Relaxed surfaces of Ta2HfGe (P42/n)

Miller indices refer to the conventional cell with roughly a = 10.4 Å, c = 5.4 Å. A slab's termination, or an adsorbate's site, needn't be the most stable one. Unless it was free, the lattice is the bulk crystal's, which may come from another functional.

A (310) slab (32 Ge, 32 Hf and 64 Ta atoms), relaxed in r2SCAN+rVV10:
128
Lattice="5.3126 0 0 0 32.8946 0 0 0 28.3391" pbc="T T F"
Hf 0.094 11.389 7.663
Hf 5.218 27.836 7.663
Ge 2.777 11.599 7.991
Ge 2.536 28.046 7.991
Ta 0.866 7.695 8.508
Ta 4.109 13.828 8.472
Ta 4.447 24.142 8.508
Ta 1.203 30.276 8.472
Ge 5.116 3.959 8.698
Ge 0.197 20.406 8.698
Ta 3.85 9.205 8.84
Ta 1.463 25.652 8.84
Hf 2.503 3.405 8.923
Hf 2.809 19.852 8.923
Ta 3.743 6.169 9.196
Ge 0.251 15.868 9.239
Ta 1.57 22.616 9.196
Ge 5.062 32.315 9.239
Hf 2.869 16.352 9.411
Hf 2.443 32.799 9.411
Ta 1.541 13.522 9.567
Ta 3.772 29.969 9.567
Ta 1.344 10.321 9.858
Ta 3.968 26.768 9.858
Ta 1.228 5.442 10.392
Ta 4.139 11.755 10.39
Ta 4.084 21.889 10.392
Ta 1.173 28.202 10.39
Hf 0.135 1.883 10.504
Hf 5.178 18.33 10.504
Ge 2.399 7.899 10.591
Ge 2.914 24.346 10.591
Ge 2.822 1.953 11.184
Hf 5.095 7.912 11.175
Ge 2.491 18.4 11.184
Hf 0.218 24.36 11.175
Ta 4.27 14.378 11.279
Ta 1.043 30.826 11.279
Ta 4.06 4.337 11.499
Ta 1.253 20.785 11.499
Ta 1.435 15.896 11.832
Ta 3.877 32.343 11.832
Ta 1.524 12.624 12.15
Ta 3.789 29.072 12.15
Ge 0.181 10.354 12.307
Ge 5.131 26.802 12.307
Hf 2.799 9.749 12.424
Hf 2.514 26.196 12.424
Ta 1.503 3.686 12.842
Ta 3.809 20.133 12.842
Ta 1.373 0.625 12.893
Hf 2.818 6.579 12.918
Ta 3.94 17.072 12.893
Hf 2.494 23.026 12.918
Ge 0.192 5.965 13.007
Ge 5.12 22.412 13.007
Ta 4.186 2.079 13.489
Ta 4.047 12.087 13.549
Ge 2.869 14.534 13.523
Ta 1.127 18.526 13.489
Ta 1.265 28.535 13.549
Ge 2.444 30.981 13.523
Hf 0.182 14.611 14.122
Hf 5.13 31.059 14.122
Hf 5.13 8.415 14.218
Hf 0.182 24.862 14.218
Ge 2.444 8.492 14.816
Ta 1.265 10.939 14.79
Ge 2.869 24.939 14.816
Ta 4.047 27.386 14.79
Ta 4.186 4.5 14.85
Ta 1.127 20.947 14.85
Ge 0.192 0.614 15.332
Ge 5.12 17.062 15.332
Hf 2.818 0 15.421
Ta 1.373 5.954 15.446
Hf 2.494 16.447 15.421
Ta 3.94 22.401 15.446
Ta 1.503 2.893 15.497
Ta 3.809 19.34 15.497
Hf 2.514 13.277 15.915
Hf 2.799 29.724 15.915
Ge 5.131 12.672 16.032
Ge 0.181 29.119 16.032
Ta 3.789 10.402 16.189
Ta 1.524 26.849 16.189
Ta 3.877 7.13 16.507
Ta 1.435 23.577 16.507
Ta 4.06 2.241 16.84
Ta 1.253 18.689 16.84
Ta 1.043 8.648 17.06
Ta 4.27 25.095 17.06
Ge 2.822 4.626 17.155
Hf 0.218 15.114 17.165
Ge 2.491 21.073 17.155
Hf 5.095 31.561 17.165
Ge 2.914 15.128 17.748
Ge 2.399 31.575 17.748
Hf 0.135 4.696 17.835
Hf 5.178 21.143 17.835
Ta 1.228 1.137 17.947
Ta 1.173 11.272 17.949
Ta 4.084 17.585 17.947
Ta 4.139 27.719 17.949
Ta 3.968 12.705 18.481
Ta 1.344 29.153 18.481
Ta 3.772 9.505 18.772
Ta 1.541 25.952 18.772
Hf 2.443 6.674 18.928
Hf 2.869 23.122 18.928
Ta 3.743 0.41 19.143
Ge 5.062 7.158 19.1
Ta 1.57 16.857 19.143
Ge 0.251 23.605 19.1
Hf 2.503 3.174 19.416
Hf 2.809 19.622 19.416
Ta 1.463 13.821 19.499
Ta 3.85 30.268 19.499
Ge 5.116 2.62 19.641
Ge 0.197 19.067 19.641
Ta 4.447 15.332 19.831
Ta 0.866 31.779 19.831
Ta 1.203 9.198 19.867
Ta 4.109 25.645 19.867
Ge 2.536 11.427 20.348
Ge 2.777 27.874 20.348
Hf 5.218 11.638 20.676
Hf 0.094 28.085 20.676

A (111) slab (24 Ge, 24 Hf and 48 Ta atoms), relaxed in r2SCAN+rVV10:
96
Lattice="11.6803 0 0 2.4164 11.4276 0 0 0 27.1289" pbc="T T F"
Hf 0.865 2.395 7.566
Ge 10.234 6.516 7.823
Hf 7.932 8.011 7.843
Ta 7.76 10.91 7.937
Ge 2.956 0.713 8.067
Ta 9.636 3.008 8.058
Ta 2.418 4.869 8.213
Ge 2.632 9.39 8.168
Ta 10.244 9.389 8.194
Hf 5.475 5.753 8.305
Ta 4.48 2.83 8.425
Ge 7.065 3.488 8.42
Ta 12.72 7.204 8.49
Hf 12.408 11.421 8.579
Ta 5.613 9.531 8.781
Ta 7.035 0.911 9.306
Ta 11.389 4.61 9.415
Hf 8.413 5.552 9.734
Ta 3.691 7.524 9.757
Ge 11.343 1.972 9.873
Hf 3.608 11.173 10.021
Ta 2.224 2.796 10.146
Ge 6.53 7.509 10.132
Ge 3.946 4.82 10.286
Ta 10.491 7.531 10.357
Ta 8.216 9.619 10.528
Ta 4.211 0.468 10.551
Ge 10.766 10.357 10.553
Ta 9.04 2.874 10.684
Hf 13.082 8.989 10.719
Hf 5.887 3.111 10.971
Ta 1.545 5.806 11.013
Hf 10.239 0.458 11.831
Ta 5.335 9.185 11.823
Ta 7.064 0.719 12.117
Hf 5.44 6.068 12.118
Ge 7.745 4.681 12.235
Ta 11.833 3.114 12.271
Ta 10.287 5.365 12.372
Ta 8.025 7.467 12.444
Ta 2.178 0.808 12.632
Ge 11.987 7.445 12.648
Ge 2.961 10.222 12.578
Hf 3.21 3.79 12.724
Ge 4.754 1.55 12.974
Ta 3.14 7.546 12.994
Hf 10.108 9.405 12.993
Ta 7.17 10.376 13.477
Ta 8.942 2.685 13.652
Hf 6.003 3.656 14.136
Ta 1.291 5.514 14.134
Ge 8.941 0.083 14.155
Hf 12.902 9.271 14.404
Ta 11.517 0.825 14.497
Ge 4.125 5.616 14.481
Ge 1.47 2.839 14.55
Ta 8.087 5.594 14.685
Ta 5.825 7.696 14.756
Ge 8.366 8.38 14.894
Ta 4.278 9.947 14.857
Ta 6.631 0.914 15.012
Hf 10.672 6.992 15.011
Hf 3.456 1.175 15.297
Ta 10.777 3.876 15.306
Ta 2.886 7.255 16.116
Hf 10.225 9.95 16.158
Hf 3.03 4.072 16.409
Ta 7.072 10.187 16.445
Ta 9.484 1.165 16.578
Ge 5.346 2.704 16.576
Ta 7.896 3.442 16.601
Ta 5.62 5.53 16.772
Ge 12.165 8.241 16.843
Ge 9.581 5.552 16.997
Ta 2.207 10.265 16.983
Hf 0.823 1.888 17.108
Ge 4.768 11.089 17.255
Ta 12.421 5.537 17.371
Hf 7.698 7.509 17.395
Ta 4.722 8.451 17.714
Ta 6.66 0.723 17.823
Ta 10.499 3.529 18.348
Hf 3.703 1.64 18.55
Ta 3.392 5.856 18.638
Ge 9.046 9.573 18.709
Ta 11.632 10.231 18.703
Hf 10.637 7.308 18.824
Ta 5.868 3.672 18.935
Ta 2.014 8.192 18.916
Ge 1.799 3.671 18.961
Ge 10.739 0.92 19.061
Ta 6.475 10.053 19.071
Ta 8.352 2.151 19.192
Hf 8.18 5.049 19.286
Ge 5.878 6.545 19.306
Hf 3.566 10.666 19.563

A (211) slab (24 Ge, 24 Hf and 48 Ta atoms), relaxed in r2SCAN+rVV10:
96
Lattice="11.6803 0 0 -4.8328 14.0622 0 0 0 25.335" pbc="T T F"
Ge 9.415 0.958 7.611
Hf 4.932 6.522 7.666
Ta 6.957 2.039 7.837
Hf 2.023 8.369 8.023
Ge -3.558 13.189 8.064
Ta 8.827 7.775 8.34
Ge 1.908 2.992 8.442
Ta 4.48 3.703 8.402
Ge -1.806 5.367 8.464
Ta 7.487 10.562 8.635
Ta 7.082 4.892 8.693
Hf 4.623 9.874 8.663
Hf 1.967 11.597 8.752
Ta -1.449 11.958 8.838
Ta 2.437 5.504 8.891
Ta 5.659 12.633 8.918
Hf -0.07 1.176 9.299
Ge 0.011 9.774 9.375
Ta 2.944 0.811 9.534
Ge 0.529 13.777 9.459
Hf 9.035 2.959 9.558
Ta 8.066 0.167 9.683
Ta -0.128 7.175 9.669
Ge 3.814 7.557 9.834
Ta 6.561 7.909 9.766
Ta 5.927 2.331 10.243
Hf 0.157 4.244 10.186
Ta -2.478 9.608 10.422
Ge 3.912 11.695 10.605
Ta 5.016 5.393 10.722
Ta -3.492 12.667 10.775
Hf 8.883 6.462 10.856
Hf 2.297 9.518 10.965
Ta 3.036 3.454 11.074
Ge 7.407 4.225 11.303
Ta 6.322 10.691 11.326
Hf -0.524 11.676 11.45
Ta 2.048 6.408 11.592
Ge 10.63 2.331 11.707
Ta 5.311 13.675 11.73
Hf 4.342 0.733 12.14
Ta 1.235 1.168 12.097
Hf 2.127 12.999 12.097
Ge -0.493 6.017 12.165
Ta 4.732 8.177 12.153
Ge 7.498 8.458 12.163
Ta -0.175 8.618 12.221
Ta 8.079 1.679 12.315
Ta 5.616 3.361 13.02
Ta -2.643 10.485 13.114
Ta 0.78 3.872 13.238
Hf 9.353 4.307 13.195
Hf 6.735 6.104 13.238
Ge 1.364 10.644 13.172
Ta 4.13 10.926 13.182
Ge -2.325 13.085 13.17
Ge 3.065 2.709 13.628
Ta 3.551 5.427 13.605
Ta 6.814 12.694 13.743
Hf -2.294 7.427 13.885
Ge 6.288 0.815 14.032
Ta 2.54 8.412 14.009
Ta 10.659 1.586 14.261
Hf 6.566 9.584 14.37
Hf -0.021 12.64 14.479
Ta 0.674 6.436 14.559
Ta 3.847 13.71 14.613
Ge 4.951 7.408 14.73
Ta -0.34 9.494 14.913
Hf 1.858 0.796 15.149
Ta 7.769 2.709 15.092
Ge 5.048 11.545 15.501
Ta 2.301 11.193 15.569
Ta 5.629 4.873 15.652
Ta -2.69 11.927 15.666
Hf 4.66 2.081 15.777
Ta -0.93 4.229 15.801
Ge 8.333 5.326 15.876
Hf 2.085 3.864 16.036
Ge -2.829 9.328 15.96
Ta 3.203 6.47 16.417
Ta 6.426 13.598 16.444
Ta -1.369 7.145 16.497
Ta 6.613 0.148 16.641
Hf 6.895 7.505 16.583
Ta 1.376 8.54 16.7
Hf 4.24 9.228 16.672
Ta 9.215 1.337 16.933
Ge 0.107 2.048 16.893
Ge -1.011 13.735 16.871
Ta 0.035 11.327 16.995
Ge 0.74 5.913 17.271
Hf 6.839 10.733 17.312
Ta 6.738 3.001 17.498
Ge 4.28 4.083 17.724
Hf 3.93 12.58 17.669
